Relaxed structures from a DFT study of B at the coincidence interface of Ru(0001) with N-terminated TiN(111)

They can include metastable forms and reference structures, such as a clean host or a free molecule. Learned potentials proposed many of the starting structures, and made any amorphous part.

A slab (BN52Ru96Ti39), relaxed in r2SCAN with the first 42 atoms held:
188
Lattice="10.8172 0 0 -5.4086 9.368 0 0 0 32.32" pbc="T T F"
Ti 9.144 0.447 12.426
Ti 2.055 4.119 12.426
Ti -0.004 6.265 12.419
Ti 2.906 6.959 12.419
Ti -2.037 8.423 12.426
Ti 0.85 9.132 12.419
Ti 4.148 1.972 12.506
Ti 7.049 2.635 12.461
Ti -0.861 3.333 12.506
Ti 4.997 4.84 12.461
Ti -2.885 5.514 12.461
Ti 5.874 7.683 12.506
Ti 1.251 1.207 12.551
N 6.66 4.33 13.327
N 5.814 1.442 13.391
N 8.689 2.129 13.389
N 3.739 3.672 13.389
N -1.234 5.041 13.391
N 4.582 6.506 13.391
N -3.267 7.187 13.389
N 2.965 0.698 13.546
N 0.834 2.946 13.546
N 1.654 5.78 13.539
N -0.399 7.939 13.539
N 2.498 8.637 13.539
N 5.362 9.345 13.546
Ru 1.289 4.349 15.199
Ru -1.455 8.971 15.199
Ru 3.919 9.037 15.199
Ru 2.671 1.917 15.264
Ru 5.382 1.933 15.306
Ru 8.087 2.047 15.318
Ru -0.074 2.081 15.264
Ru 3.969 4.234 15.318
Ru 6.66 4.33 15.319
Ru -1.444 4.422 15.306
Ru 2.573 6.64 15.287
Ru 5.222 6.634 15.306
Ru -2.895 6.707 15.318
Ru -0.114 6.713 15.287
Ru -4.252 8.99 15.264
Ru 1.293 9.004 15.287
N 0.007 0.008 6.517
N 2.911 0.729 6.517
N 5.825 1.448 6.505
N 8.743 2.166 6.507
N 0.835 2.884 6.517
N 3.744 3.607 6.507
N 6.66 4.33 6.498
N -1.244 5.047 6.505
N 1.667 5.767 6.502
N 4.582 6.494 6.505
N -3.325 7.216 6.507
N -0.416 7.934 6.502
N 2.503 8.655 6.503
Ti 1.251 7.452 7.243
Ti 4.575 0.246 7.26
Ti 7.489 0.969 7.253
Ti -0.414 1.687 7.272
Ti 2.5 2.409 7.272
Ti 5.411 3.13 7.252
Ti 8.323 3.848 7.252
Ti 0.421 4.566 7.26
Ti 3.335 5.292 7.253
Ti 6.246 6.011 7.252
Ti -1.662 6.728 7.253
Ti 4.165 8.176 7.26
Ti -3.741 8.892 7.272
N 9.162 0.487 8.803
N 1.251 1.207 8.825
N 4.157 1.929 8.804
N 7.078 2.651 8.793
N -0.827 3.363 8.804
N 2.081 4.084 8.803
N 4.997 4.807 8.793
N -2.913 5.531 8.793
N 0.001 6.249 8.787
N 2.918 6.971 8.787
N 5.832 7.698 8.804
N -2.081 8.418 8.803
N 0.834 9.136 8.787
Ti 0.008 0.005 9.946
Ti 2.913 0.732 9.946
Ti 5.809 1.436 9.916
Ti 8.737 2.156 9.917
Ti 0.832 2.884 9.946
Ti 3.739 3.618 9.918
Ti 6.66 4.33 9.887
Ti -1.226 5.039 9.915
Ti 1.673 5.783 9.904
Ti 4.579 6.513 9.916
Ti -3.314 7.215 9.917
Ti -0.405 7.921 9.904
Ti 2.485 8.652 9.905
N 4.578 0.24 11.143
N 7.493 0.962 11.126
N 5.407 3.124 11.11
N 8.33 3.847 11.11
N 0.425 4.571 11.142
N 3.326 5.292 11.126
N 6.242 6.017 11.11
N -1.657 6.735 11.126
N 1.251 7.452 11.139
N 4.159 8.178 11.142
N -0.404 1.688 11.176
N 2.495 2.399 11.176
N -3.747 8.902 11.176
Ru -0.106 0.437 17.338
Ru 2.593 0.418 17.338
Ru 5.294 0.414 17.346
Ru 8.016 0.431 17.336
Ru 1.26 2.764 17.338
Ru -0.087 5.106 17.347
Ru 2.602 5.102 17.336
Ru -1.462 7.456 17.336
Ru 1.249 7.452 17.331
Ru 3.948 7.468 17.347
Ru 3.951 2.749 17.363
Ru -1.437 2.775 17.363
Ru 6.663 2.775 17.374
Ru -2.815 5.112 17.375
Ru 5.308 5.103 17.374
Ru -4.175 7.464 17.363
Ru -0.097 1.989 19.496
Ru 2.599 1.978 19.495
Ru 5.31 1.982 19.487
Ru 8.014 1.993 19.487
Ru -1.456 4.335 19.487
Ru 1.253 4.324 19.468
Ru 3.956 4.32 19.488
Ru 6.656 4.328 19.497
Ru -2.817 6.672 19.488
Ru -0.108 6.669 19.464
Ru 2.603 6.667 19.465
Ru 5.298 6.667 19.486
Ru -4.167 9.016 19.495
Ru -1.463 9.009 19.468
Ru 1.25 9.016 19.464
Ru 3.953 9.019 19.468
Ru 5.305 0.425 21.63
Ru 8.005 0.425 21.626
Ru -1.453 2.765 21.639
Ru 3.945 2.763 21.638
Ru 6.655 2.763 21.638
Ru -2.807 5.112 21.639
Ru -0.108 5.112 21.63
Ru 2.597 5.111 21.626
Ru 5.297 5.111 21.638
Ru 3.947 7.449 21.63
Ru -4.165 7.458 21.639
Ru -1.458 7.452 21.625
Ru 1.246 7.451 21.622
Ru -0.105 0.426 21.654
Ru 2.596 0.427 21.655
Ru 1.245 2.765 21.655
Ru 1.243 4.345 23.728
Ru -1.445 9.003 23.727
Ru 3.934 9.004 23.728
Ru -0.11 1.985 23.789
Ru 2.595 1.986 23.789
Ru 5.297 1.984 23.767
Ru 8.005 1.983 23.767
Ru -1.458 4.329 23.767
Ru 3.944 4.328 23.767
Ru 6.651 4.329 23.765
Ru -2.812 6.674 23.767
Ru -0.112 6.67 23.767
Ru 2.597 6.668 23.767
Ru 5.297 6.672 23.766
Ru -4.165 9.012 23.789
Ru 1.244 9.015 23.767
Ru 5.302 0.429 25.809
Ru 8.003 0.43 25.809
Ru -1.485 2.782 25.822
Ru 3.972 2.78 25.821
Ru 6.65 2.762 25.807
Ru -2.811 5.111 25.807
Ru -0.114 5.109 25.809
Ru 2.599 5.107 25.81
Ru 5.294 5.112 25.808
Ru -4.167 7.423 25.821
Ru -1.466 7.449 25.809
Ru 3.95 7.447 25.809
Ru 1.244 7.451 25.804
Ru -0.171 0.389 25.897
Ru 2.658 0.389 25.893
Ru 1.237 2.841 25.894
B 1.247 1.207 27.075
